Relaxed structures: C2/c Nb2O5(100) on Fm-3m NaCl(110)

4 cells of Nb2O5(100) on 5 of NaCl(110), with [001] along [001]; the film is strained by +0.8% and +0.1% in the plane and −0.3% along its normal. The learned potential PET-MAD placed the film on the substrate, for up to three pairs of terminations. DFT then relaxed up to 6 Å on each side of the interface, with the rest of the substrate held and the rest of the film rigid, and the same atoms of each slab alone.

The interface (50 Cl, 50 Na, 48 Nb and 120 O atoms), relaxed in r2SCAN+rVV10:
268
Lattice="0 5.5514 0 -19.6273 0 0 0 0 50.4" pbc="T T F"
Cl -17.66 0 6.625
Cl -13.734 0 6.625
Cl -9.809 0 6.625
Cl -5.883 0 6.625
Cl -1.958 0 6.625
Na -17.669 2.779 6.825
Na -13.744 2.779 6.825
Na -9.818 2.779 6.825
Na -5.893 2.779 6.825
Na -1.967 2.779 6.825
Na -19.621 0.002 8.544
Na -15.696 0.002 8.544
Na -11.77 0.002 8.544
Na -7.845 0.002 8.544
Na -3.919 0.002 8.544
Cl -15.703 2.776 8.639
Cl -11.778 2.776 8.639
Cl -7.852 2.776 8.639
Cl -3.927 2.776 8.639
Cl -0.001 2.776 8.639
Cl -17.663 0 10.564
Cl -13.738 0 10.564
Cl -9.813 0 10.564
Cl -5.887 0 10.564
Cl -1.962 0 10.564
Na -17.668 2.776 10.612
Na -13.742 2.776 10.612
Na -9.817 2.776 10.612
Na -5.891 2.776 10.612
Na -1.966 2.776 10.612
Na -15.702 0 12.547
Na -11.776 0 12.547
Na -7.851 0 12.547
Na -3.925 0 12.547
Na 0 0 12.547
Cl -15.702 2.776 12.547
Cl -11.776 2.776 12.547
Cl -7.851 2.776 12.547
Cl -3.925 2.776 12.547
Cl 0 2.776 12.547
Cl -17.665 0 14.509
Cl -13.739 0 14.509
Cl -9.814 0 14.509
Cl -5.888 0 14.509
Cl -1.963 0 14.509
Na -17.665 2.776 14.509
Na -13.739 2.776 14.509
Na -9.814 2.776 14.509
Na -5.888 2.776 14.509
Na -1.963 2.776 14.509
Na -15.702 0 16.472
Na -11.776 0 16.472
Na -7.851 0 16.472
Na -3.925 0 16.472
Na 0 0 16.472
Cl -15.702 2.776 16.472
Cl -11.776 2.776 16.472
Cl -7.851 2.776 16.472
Cl -3.925 2.776 16.472
Cl 0 2.776 16.472
Cl -17.665 0 18.435
Cl -13.739 0 18.435
Cl -9.814 0 18.435
Cl -5.888 0 18.435
Cl -1.963 0 18.435
Na -17.665 2.776 18.435
Na -13.739 2.776 18.435
Na -9.814 2.776 18.435
Na -5.888 2.776 18.435
Na -1.963 2.776 18.435
Na -3.956 0.019 20.335
Cl -19.545 2.773 20.307
Cl -3.99 2.792 20.32
Na -19.487 5.538 20.308
Cl -7.939 2.729 20.388
Na -7.906 5.506 20.41
Cl -15.744 2.676 20.535
Cl -11.824 2.691 20.525
Na -11.801 5.467 20.549
Na -15.702 5.45 20.572
Cl -1.834 0.095 21.91
Na -1.972 2.914 21.945
Na -5.957 2.736 22.126
Cl -5.902 5.506 22.208
Na -17.904 2.595 22.443
Cl -9.757 5.411 22.45
Na -9.783 2.629 22.499
Na -13.817 2.591 22.615
Cl -17.803 5.365 22.63
Cl -13.773 5.367 22.645
Cl -0.969 2.518 24.294
Na -0.528 5.318 24.343
Cl -16.196 2.518 24.46
Cl -11.742 2.497 24.519
Cl -3.312 5.02 24.544
Cl -6.904 2.546 24.588
Na -15.663 5.24 24.641
Na -10.998 5.243 24.784
Na -6.093 5.279 24.906
Na -3.545 2.347 25.198
O -9.604 3.838 26.185
O -19.379 0.836 26.303
O -14.71 0.94 26.428
O -4.763 0.94 26.539
O -9.859 0.989 26.528
O -14.283 3.821 26.479
O -4.995 3.693 26.569
O -19.255 3.761 26.638
O -7.249 0.617 26.898
O -2.346 3.493 27.002
O -16.753 4.189 27.026
Nb -0.813 2.417 27.051
Nb -15.635 2.508 27.064
Nb -10.884 2.498 27.08
Nb -3.552 5.169 27.099
O -2.164 0.795 27.18
Nb -6.127 2.375 27.157
O -12.374 1.406 27.347
O -11.871 4.266 27.276
Nb -8.716 5.107 27.263
Nb -18.218 5.336 27.348
Nb -13.456 5.29 27.361
O -17.144 1.391 27.451
O -7.522 3.494 27.609
O -5.411 2.208 28.944
O -0.402 2.275 28.907
O -15.102 2.397 28.911
O -10.272 2.414 28.9
O -4.13 5.015 28.942
O -18.954 5.142 29.06
O -14.137 5.151 29.08
O -9.243 5.175 29.07
O -16.718 0.422 30.296
O -11.844 0.435 30.292
O -6.938 0.376 30.322
O -1.997 0.385 30.317
O -17.285 3.191 30.305
O -12.408 3.192 30.316
O -7.524 3.161 30.341
O -2.561 3.157 30.315
Nb -15.74 1.886 30.65
Nb -10.835 1.888 30.657
Nb -5.946 1.85 30.699
Nb -1.038 1.86 30.668
Nb -8.45 4.643 30.736
Nb -3.55 4.63 30.684
Nb -18.261 4.638 30.766
Nb -13.351 4.649 30.77
O -19.112 0.988 31.505
O -14.212 1.005 31.508
O -9.318 1.006 31.506
O -4.391 0.963 31.485
O -5.107 3.742 31.483
O -0.185 3.746 31.497
O -14.915 3.763 31.511
O -10.029 3.758 31.508
O -16.654 2.039 32.603
O -11.747 2.039 32.603
O -6.84 2.039 32.603
O -1.933 2.039 32.603
O -17.367 4.814 32.608
O -12.46 4.814 32.608
O -7.553 4.814 32.608
O -2.647 4.814 32.608
Nb -18.213 1.161 33.401
Nb -13.306 1.161 33.401
Nb -8.399 1.161 33.401
Nb -3.492 1.161 33.401
Nb -15.807 3.938 33.399
Nb -10.9 3.938 33.399
Nb -5.993 3.938 33.399
Nb -1.087 3.938 33.399
O -19.154 2.645 33.783
O -14.248 2.645 33.783
O -9.341 2.645 33.783
O -4.434 2.645 33.783
O -14.863 5.419 33.788
O -9.956 5.419 33.788
O -5.049 5.419 33.788
O -0.143 5.419 33.788
O -17.552 0.686 35.13
O -12.645 0.686 35.13
O -7.738 0.686 35.13
O -2.831 0.686 35.13
O -16.468 3.456 35.126
O -11.561 3.456 35.126
O -6.654 3.456 35.126
O -1.748 3.456 35.126
O -14.869 1.493 36.469
O -9.962 1.493 36.469
O -5.055 1.493 36.469
O -0.148 1.493 36.469
O -19.15 4.268 36.469
O -14.243 4.268 36.469
O -9.337 4.268 36.469
O -4.43 4.268 36.469
Nb -18.215 0.205 36.857
Nb -13.308 0.205 36.857
Nb -8.402 0.205 36.857
Nb -3.495 0.205 36.857
Nb -15.804 2.981 36.853
Nb -10.897 2.981 36.853
Nb -5.991 2.981 36.853
Nb -1.084 2.981 36.853
O -17.367 2.108 37.649
O -12.46 2.108 37.649
O -7.553 2.108 37.649
O -2.646 2.108 37.649
O -16.655 4.876 37.65
O -11.748 4.876 37.65
O -6.842 4.876 37.65
O -1.935 4.876 37.65
O -19.107 0.378 38.75
O -14.2 0.378 38.75
O -9.294 0.378 38.75
O -4.387 0.378 38.75
O -14.914 3.154 38.755
O -10.007 3.154 38.755
O -5.1 3.154 38.755
O -0.193 3.154 38.755
Nb -18.259 2.29 39.538
Nb -13.352 2.29 39.538
Nb -8.445 2.29 39.538
Nb -3.538 2.29 39.538
Nb -15.759 5.063 39.539
Nb -10.852 5.063 39.539
Nb -5.946 5.063 39.539
Nb -1.039 5.063 39.539
O -16.723 0.971 39.941
O -11.816 0.971 39.941
O -6.909 0.971 39.941
O -2.002 0.971 39.941
O -17.297 3.748 39.946
O -12.39 3.748 39.946
O -7.483 3.748 39.946
O -2.576 3.748 39.946
O -18.921 1.826 41.277
O -14.014 1.826 41.277
O -9.107 1.826 41.277
O -4.2 1.826 41.277
O -15.102 4.605 41.279
O -10.195 4.605 41.279
O -5.288 4.605 41.279
O -0.382 4.605 41.279
O -17.097 0.343 43.108
O -12.19 0.343 43.108
O -7.284 0.343 43.108
O -2.377 0.343 43.108
Nb -18.37 1.732 43.073
Nb -13.463 1.732 43.073
Nb -8.556 1.732 43.073
Nb -3.649 1.732 43.073
O -16.925 3.12 43.11
O -12.019 3.12 43.11
O -7.112 3.12 43.11
O -2.205 3.12 43.11
Nb -15.658 4.508 43.075
Nb -10.751 4.508 43.075
Nb -5.844 4.508 43.075
Nb -0.937 4.508 43.075
O -19.592 0.54 43.857
O -14.685 0.54 43.857
O -9.778 0.54 43.857
O -4.872 0.54 43.857
O -19.337 3.315 43.854
O -14.43 3.315 43.854
O -9.523 3.315 43.854
O -4.616 3.315 43.854

The strained slab of C2/c Nb2O5(100) alone (48 Nb and 120 O atoms), relaxed in r2SCAN+rVV10:
168
Lattice="0 5.5514 0 -19.6273 0 0 0 0 30.72" pbc="T T F"
O -19.419 0.949 6.533
O -9.625 3.76 6.544
O -4.563 0.791 6.724
O -4.878 3.569 6.733
O -14.714 1.126 6.79
O -14.353 3.903 6.778
O -9.67 1.009 6.938
O -19.438 3.705 6.926
O -7.072 0.637 7.167
O -12.219 1.364 7.245
O -2.374 3.376 7.175
O -16.853 4.105 7.229
Nb -8.606 5.125 7.449
Nb -0.979 2.198 7.476
Nb -5.952 2.269 7.497
Nb -10.814 2.534 7.521
Nb -3.625 4.999 7.47
Nb -18.399 5.155 7.471
Nb -13.45 5.27 7.533
Nb -15.759 2.452 7.558
O -2.099 0.583 7.683
O -7.349 3.42 7.726
O -11.902 4.157 7.748
O -17.181 1.324 7.771
O -5.314 2.192 9.288
O -0.45 2.291 9.289
O -15.111 2.445 9.343
O -10.249 2.354 9.317
O -4.217 4.976 9.275
O -18.911 5.096 9.297
O -9.086 5.096 9.286
O -14.052 5.207 9.328
O -16.734 0.417 10.654
O -11.838 0.414 10.654
O -6.938 0.399 10.668
O -2.04 0.407 10.659
O -17.326 3.188 10.658
O -12.429 3.195 10.655
O -7.495 3.18 10.657
O -2.594 3.18 10.664
Nb -15.774 1.886 11.047
Nb -5.962 1.869 11.042
Nb -1.065 1.874 11.046
Nb -8.468 4.649 11.033
Nb -3.571 4.649 11.036
Nb -18.288 4.659 11.042
Nb -13.388 4.663 11.041
Nb -10.872 1.88 11.054
O -19.134 0.993 11.833
O -14.224 1.005 11.847
O -9.321 0.992 11.835
O -4.411 0.98 11.835
O -14.936 3.783 11.847
O -10.026 3.773 11.835
O -5.119 3.758 11.832
O -0.213 3.77 11.833
O -16.677 2.048 12.941
O -11.771 2.048 12.941
O -6.864 2.048 12.941
O -1.957 2.048 12.941
O -17.391 4.824 12.947
O -12.484 4.824 12.947
O -7.577 4.824 12.947
O -2.67 4.824 12.947
Nb -18.236 1.17 13.739
Nb -13.33 1.17 13.739
Nb -8.423 1.17 13.739
Nb -3.516 1.17 13.739
Nb -15.831 3.947 13.737
Nb -10.924 3.947 13.737
Nb -6.017 3.947 13.737
Nb -1.11 3.947 13.737
O -19.178 2.655 14.121
O -14.271 2.655 14.121
O -9.365 2.655 14.121
O -4.458 2.655 14.121
O -14.887 5.428 14.126
O -9.98 5.428 14.126
O -5.073 5.428 14.126
O -0.166 5.428 14.126
O -17.575 0.696 15.468
O -12.669 0.696 15.468
O -7.762 0.696 15.468
O -2.855 0.696 15.468
O -16.492 3.465 15.464
O -11.585 3.465 15.464
O -6.678 3.465 15.464
O -1.771 3.465 15.464
O -14.893 1.503 16.808
O -9.986 1.503 16.808
O -5.079 1.503 16.808
O -0.172 1.503 16.808
O -19.174 4.278 16.807
O -14.267 4.278 16.807
O -9.36 4.278 16.807
O -4.454 4.278 16.807
Nb -18.239 0.215 17.195
Nb -13.332 0.215 17.195
Nb -8.425 0.215 17.195
Nb -3.518 0.215 17.195
Nb -15.828 2.99 17.191
Nb -10.921 2.99 17.191
Nb -6.014 2.99 17.191
Nb -1.108 2.99 17.191
O -17.39 2.117 17.987
O -12.484 2.117 17.987
O -7.577 2.117 17.987
O -2.67 2.117 17.987
O -16.679 4.885 17.988
O -11.772 4.885 17.988
O -6.865 4.885 17.988
O -1.958 4.885 17.988
O -19.131 0.388 19.088
O -14.224 0.388 19.088
O -9.317 0.388 19.088
O -4.41 0.388 19.088
O -14.937 3.164 19.094
O -10.031 3.164 19.094
O -5.124 3.164 19.094
O -0.217 3.164 19.094
Nb -18.282 2.299 19.876
Nb -13.375 2.299 19.876
Nb -8.469 2.299 19.876
Nb -3.562 2.299 19.876
Nb -15.783 5.073 19.877
Nb -10.876 5.073 19.877
Nb -5.969 5.073 19.877
Nb -1.062 5.073 19.877
O -16.747 0.981 20.279
O -11.84 0.981 20.279
O -6.933 0.981 20.279
O -2.026 0.981 20.279
O -17.32 3.757 20.284
O -12.414 3.757 20.284
O -7.507 3.757 20.284
O -2.6 3.757 20.284
O -18.945 1.835 21.615
O -14.038 1.835 21.615
O -9.131 1.835 21.615
O -4.224 1.835 21.615
O -15.126 4.615 21.617
O -10.219 4.615 21.617
O -5.312 4.615 21.617
O -0.405 4.615 21.617
O -17.121 0.353 23.446
O -12.214 0.353 23.446
O -7.307 0.353 23.446
O -2.401 0.353 23.446
Nb -18.393 1.742 23.411
Nb -13.487 1.742 23.411
Nb -8.58 1.742 23.411
Nb -3.673 1.742 23.411
O -16.949 3.13 23.448
O -12.042 3.13 23.448
O -7.136 3.13 23.448
O -2.229 3.13 23.448
Nb -15.682 4.518 23.413
Nb -10.775 4.518 23.413
Nb -5.868 4.518 23.413
Nb -0.961 4.518 23.413
O -19.616 0.55 24.195
O -14.709 0.55 24.195
O -9.802 0.55 24.195
O -4.895 0.55 24.195
O -19.36 3.324 24.192
O -14.453 3.324 24.192
O -9.546 3.324 24.192
O -4.64 3.324 24.192
